Relaxed structures from a DFT study of a free-standing (110) film of 8 cation layers cut from cubic (fluorite, Fm-3m) CeO2; with 4 HF taken up on each face per 42 Å² cell

They can include metastable forms, forms that only their symmetry keeps from distorting, and reference structures, such as a clean host or a free molecule. Many lattices were held, and may come from another functional. Learned potentials proposed many of the starting structures, and made any amorphous part.

A film (16 Ce, 8 F, 8 H and 32 O atoms), relaxed in r2SCAN+rVV10:
64
Lattice="5.4268 0 0 0 7.6747 0 0 0 32.9" pbc="T T F"
H 3.887 3.863 6.998
O 3.539 3.463 7.803
H 2.57 3.651 7.81
F 0.894 3.83 7.848
H 2.567 0.005 7.906
H 3.41 1.293 7.866
F 0.906 7.597 7.874
O 3.492 0.331 7.971
F 1.419 1.911 9.702
Ce 5.288 3.829 9.728
F 1.362 5.732 9.745
Ce 5.271 7.648 9.704
O 4.165 5.735 9.869
O 4.255 1.929 10.022
O 1.264 3.817 11.599
O 1.265 7.667 11.597
Ce 2.702 1.905 11.676
O 3.964 3.855 11.728
Ce 2.704 5.747 11.669
O 3.965 7.639 11.712
O 1.367 1.907 13.568
O 4.08 1.905 13.581
Ce 5.413 3.828 13.57
O 1.367 5.744 13.561
O 4.082 5.749 13.601
Ce 5.415 7.662 13.565
Ce 2.709 1.907 15.5
O 1.344 3.828 15.49
O 4.058 3.823 15.498
Ce 2.71 5.746 15.499
O 1.345 7.662 15.491
O 4.059 7.669 15.496
O 1.358 1.91 17.417
O 4.071 1.904 17.412
Ce 5.42 3.826 17.41
O 1.359 5.745 17.418
O 4.072 5.75 17.41
Ce 5.421 7.666 17.408
Ce 2.715 1.911 19.344
O 1.337 3.828 19.347
O 4.048 3.824 19.307
Ce 2.718 5.745 19.338
O 1.337 7.666 19.34
O 4.052 7.668 19.327
O 4.167 1.934 21.197
Ce 0.001 3.826 21.239
O 4.168 5.718 21.179
Ce 0.002 7.668 21.232
O 1.44 1.906 21.311
O 1.44 5.756 21.31
O 3.874 7.644 22.885
O 3.965 3.839 23.038
Ce 2.862 1.926 23.205
F 1.34 3.841 23.165
Ce 2.843 5.745 23.18
F 1.284 7.663 23.209
O 4.66 1.57 24.916
H 4.749 0.608 25.018
H 0.153 1.905 24.998
F 1.818 1.982 25.046
F 1.819 5.743 25.066
H 0.143 5.916 25.094
O 4.6 6.106 25.096
H 4.249 5.712 25.902

A film (16 Ce, 8 F, 8 H and 32 O atoms), relaxed in r2SCAN+rVV10:
64
Lattice="5.4268 0 0 0 7.6747 0 0 0 32.8" pbc="T T F"
H 3.87 3.853 7.003
O 3.517 3.468 7.813
H 2.549 3.66 7.813
F 0.872 3.837 7.848
H 3.361 1.296 7.908
F 0.868 7.601 7.87
H 2.534 7.671 7.921
O 3.452 0.335 8.009
F 1.406 1.917 9.705
Ce 5.274 3.836 9.733
F 1.35 5.74 9.747
Ce 5.255 7.655 9.711
O 4.152 5.74 9.876
O 4.244 1.938 10.03
O 1.251 -0.001 11.602
O 1.25 3.824 11.603
Ce 2.689 1.913 11.681
O 3.95 3.862 11.734
Ce 2.689 5.753 11.673
O 3.951 7.646 11.717
O 1.354 1.914 13.573
O 4.067 1.912 13.585
Ce 5.401 3.835 13.575
O 1.354 5.751 13.566
O 4.07 5.756 13.607
Ce 5.403 7.669 13.57
O 4.048 0.002 15.5
Ce 2.699 1.914 15.504
O 1.334 3.835 15.494
O 4.047 3.828 15.502
Ce 2.7 5.753 15.503
O 1.334 7.668 15.496
O 1.35 1.919 17.42
O 4.063 1.91 17.418
Ce 5.412 3.834 17.412
O 1.35 5.749 17.425
O 4.064 5.756 17.41
Ce 5.412 7.671 17.412
O 1.329 0 19.342
Ce 2.71 1.913 19.344
O 4.039 3.838 19.308
Ce 2.711 5.755 19.345
O 4.045 7.665 19.327
O 1.329 3.831 19.356
O 4.167 1.928 21.171
Ce 5.413 3.833 21.233
O 4.163 5.733 21.193
Ce 5.422 7.671 21.24
O 1.434 1.895 21.327
O 1.438 5.78 21.314
O 3.848 7.667 22.878
O 3.914 3.821 22.968
Ce 2.845 1.935 23.191
F 1.308 3.861 23.157
Ce 2.847 5.751 23.204
F 1.271 7.648 23.29
H 5.033 0.691 24.718
O 4.796 1.628 24.738
F 4.269 5.839 24.84
H 0.205 2.082 24.972
F 1.914 2.2 25.097
H 0.438 5.683 25.126
O 1.42 5.649 25.252
H 1.591 4.872 25.797

A film (16 Ce, 8 F, 8 H and 32 O atoms), relaxed in r2SCAN+rVV10:
64
Lattice="5.4268 0 0 0 7.6747 0 0 0 32.8" pbc="T T F"
H 3.863 0.043 7.021
O 3.517 7.314 7.824
H 2.547 7.499 7.831
F 0.87 0.002 7.865
F 0.893 3.772 7.896
H 2.554 3.857 7.923
H 3.399 5.143 7.878
O 3.48 4.18 7.984
Ce 5.27 0.003 9.749
Ce 5.254 3.823 9.724
F 1.402 5.761 9.724
F 1.345 1.904 9.765
O 4.148 1.909 9.889
O 4.237 5.777 10.04
O 1.251 3.84 11.617
O 1.249 7.666 11.62
O 3.949 0.028 11.749
Ce 2.688 1.92 11.688
O 3.951 3.813 11.732
Ce 2.687 5.753 11.698
Ce 5.4 0.002 13.591
O 1.353 1.917 13.583
O 4.068 1.923 13.62
Ce 5.402 3.835 13.586
O 1.352 5.755 13.589
O 4.065 5.751 13.603
O 1.333 0 15.514
Ce 2.698 1.919 15.52
O 1.333 3.836 15.51
O 4.047 3.84 15.521
Ce 2.698 5.755 15.521
O 4.047 7.672 15.515
O 1.348 1.922 17.439
O 4.061 1.913 17.433
Ce 5.41 3.837 17.429
O 1.348 5.753 17.441
O 4.061 5.76 17.431
Ce 5.411 7.674 17.43
O 4.036 3.84 19.326
O 4.043 7.669 19.346
O 1.327 0.004 19.361
Ce 2.707 1.916 19.363
O 1.327 3.834 19.375
Ce 2.708 5.758 19.364
O 4.163 1.934 21.19
O 4.16 5.735 21.213
Ce 5.418 0 21.26
O 1.429 1.897 21.349
Ce 5.409 3.836 21.253
O 1.434 5.784 21.334
O 3.836 0 22.889
O 3.91 3.822 22.993
Ce 2.838 1.937 23.216
F 1.303 3.864 23.176
Ce 2.842 5.754 23.223
F 1.262 7.648 23.318
H 4.999 0.672 24.762
O 4.771 1.612 24.785
F 4.28 5.86 24.842
H 0.189 2.058 25.005
F 1.89 2.209 25.119
H 0.446 5.679 25.145
O 1.425 5.621 25.28
H 1.573 4.808 25.779

A film (16 Ce, 8 F, 8 H and 32 O atoms), relaxed in r2SCAN+rVV10:
64
Lattice="5.4268 0 0 0 7.6747 0 0 0 31.8" pbc="T T F"
H 3.791 6.306 7.009
H 1.714 2.392 7.216
O 3.869 7.256 7.187
H 2.599 3.675 7.296
F 4.218 4.121 7.344
H 2.938 7.572 7.265
O 1.672 3.353 7.352
F 1.337 0.362 7.481
F 4.001 1.852 9.088
Ce 5.426 3.96 9.131
Ce 0.008 7.525 9.141
O 1.3 5.713 9.182
O 4.186 5.758 9.435
F 1.117 1.915 9.485
O 4.084 0.084 11.113
O 4.093 3.71 11.072
O 1.387 3.851 11.127
Ce 2.702 5.735 11.073
O 1.374 7.62 11.091
Ce 2.742 1.898 11.177
O 1.374 1.887 13.009
Ce 0.013 3.826 13.008
O 1.353 5.747 13.05
O 4.077 5.724 12.981
Ce 0.009 7.646 13.014
O 4.077 1.91 13.065
O 1.368 3.804 14.929
O 4.082 3.836 14.949
Ce 2.722 5.739 14.937
O 4.081 7.636 14.93
Ce 2.724 1.895 14.961
O 1.367 7.667 14.953
Ce 0.01 3.821 16.842
O 1.366 5.724 16.85
O 1.365 1.912 16.873
O 4.079 1.88 16.853
O 4.079 5.755 16.873
Ce 0.011 7.652 16.866
O 4.083 3.806 18.738
Ce 2.72 1.891 18.795
O 1.36 3.829 18.793
Ce 2.724 5.745 18.789
O 1.38 7.644 18.754
O 4.083 7.667 18.822
Ce 5.417 3.818 20.626
O 1.346 1.867 20.676
O 4.066 2.007 20.731
O 4.076 5.632 20.69
O 1.359 5.77 20.713
Ce 0.03 7.655 20.73
F 1.609 3.801 22.324
O 3.971 7.633 22.366
O 1.43 0.003 22.62
Ce 2.732 1.757 22.671
F 4.155 3.864 22.715
Ce 2.723 5.865 22.662
F 1.401 5.358 24.33
F 3.94 1.592 24.458
H 0.132 2.038 24.508
O 1.059 2.359 24.453
H 5.226 5.819 24.538
H 1.018 3.319 24.593
O 4.294 6.133 24.612
H 4.37 7.084 24.791

A film (16 Ce, 8 F, 8 H and 32 O atoms), relaxed in r2SCAN+rVV10:
64
Lattice="5.4268 0 0 0 7.6747 0 0 0 32.4" pbc="T T F"
H 3.754 6.323 7.021
H 1.679 2.438 7.176
O 3.831 7.275 7.189
O 1.644 3.397 7.326
H 2.575 3.71 7.282
F 4.193 4.149 7.344
H 2.9 7.593 7.254
F 1.291 0.375 7.447
F 3.996 1.881 9.081
Ce 5.411 3.984 9.125
Ce 5.417 7.552 9.13
O 1.287 5.74 9.175
O 4.174 5.782 9.432
F 1.121 1.94 9.454
O 4.062 0.11 11.103
O 4.073 3.737 11.067
O 1.366 3.873 11.114
Ce 2.683 5.763 11.065
O 1.353 7.65 11.082
Ce 2.722 1.925 11.168
O 1.353 1.919 13.002
Ce 5.419 3.852 13
O 1.334 5.77 13.038
O 4.057 5.755 12.974
Ce 5.417 7.673 13.005
O 4.057 1.933 13.056
O 1.347 0.018 14.936
O 1.349 3.834 14.93
O 4.062 3.862 14.933
Ce 2.703 5.767 14.929
O 4.061 7.665 14.93
Ce 2.704 1.922 14.952
O 4.06 1.923 16.848
Ce 5.417 3.849 16.834
O 1.346 5.772 16.845
Ce 5.417 0.004 16.859
O 1.346 1.919 16.862
O 4.059 5.766 16.859
O 1.345 3.853 18.744
O 1.35 0.003 18.796
O 4.053 0.01 18.777
Ce 2.702 1.921 18.781
O 4.068 3.841 18.759
Ce 2.705 5.769 18.78
Ce 5.42 3.846 20.624
Ce 5.41 0.006 20.725
O 1.341 2.003 20.691
O 4.06 1.957 20.69
O 1.34 5.695 20.707
O 4.059 5.726 20.687
O 1.458 0.03 22.435
O 4.011 0.003 22.48
F 4.008 3.838 22.516
Ce 2.721 1.794 22.636
Ce 2.703 5.882 22.65
F 1.388 3.841 22.654
F 3.84 5.694 24.433
F 3.837 1.959 24.466
H 0.07 5.776 24.49
O 1.02 6.032 24.546
O 1.058 1.633 24.632
H 0.082 1.77 24.57
H 0.98 6.978 24.758
H 1.357 2.163 25.379

A film (16 Ce, 8 F, 8 H and 32 O atoms), relaxed in r2SCAN+rVV10:
64
Lattice="5.4268 0 0 0 7.6747 0 0 0 32.4" pbc="T T F"
H 1.359 4.094 7.014
H 1.716 1.186 7.591
O 1.694 0.248 7.83
O 1.649 3.546 7.751
H 2.627 3.675 7.82
H 2.649 0.011 7.896
F 4.296 3.863 7.928
F 4.304 7.608 7.955
Ce 0.017 0.114 9.738
F 1.332 5.746 9.734
Ce 5.425 3.7 9.75
O 1.264 1.936 9.947
O 4.136 1.908 9.91
F 4.139 5.746 9.871
Ce 2.736 1.913 11.662
O 1.378 3.908 11.697
O 4.087 3.864 11.695
O 1.381 7.602 11.679
O 4.088 7.633 11.701
Ce 2.727 5.753 11.763
Ce 0.015 0.001 13.608
O 1.37 1.909 13.591
O 4.094 1.917 13.612
Ce 0.018 3.828 13.606
O 4.079 5.747 13.627
O 1.376 5.76 13.644
O 1.374 0.008 15.543
Ce 2.732 1.911 15.529
O 1.374 3.822 15.525
O 4.088 3.834 15.542
O 4.088 7.67 15.528
Ce 2.73 5.756 15.554
Ce 0.017 3.83 17.437
Ce 0.018 0.001 17.46
O 1.374 1.927 17.462
O 4.086 1.897 17.451
O 1.374 5.741 17.45
O 4.087 5.77 17.464
O 4.092 3.824 19.333
O 1.388 7.662 19.35
O 4.091 0.006 19.417
Ce 2.729 1.907 19.386
O 1.368 3.843 19.389
Ce 2.732 5.761 19.388
Ce 0 3.833 21.222
O 1.356 1.883 21.274
O 4.076 2.023 21.325
O 4.086 5.649 21.287
O 1.37 5.787 21.309
Ce 0.04 7.673 21.326
F 1.611 3.818 22.927
O 3.98 7.65 22.962
O 1.44 0.021 23.219
Ce 2.741 1.774 23.268
F 4.16 3.879 23.31
Ce 2.733 5.882 23.26
F 1.415 5.381 24.929
F 3.952 1.608 25.055
H 0.145 2.052 25.111
O 1.074 2.371 25.061
H 5.237 5.843 25.138
H 1.034 3.33 25.204
O 4.306 6.157 25.212
H 4.381 7.108 25.386
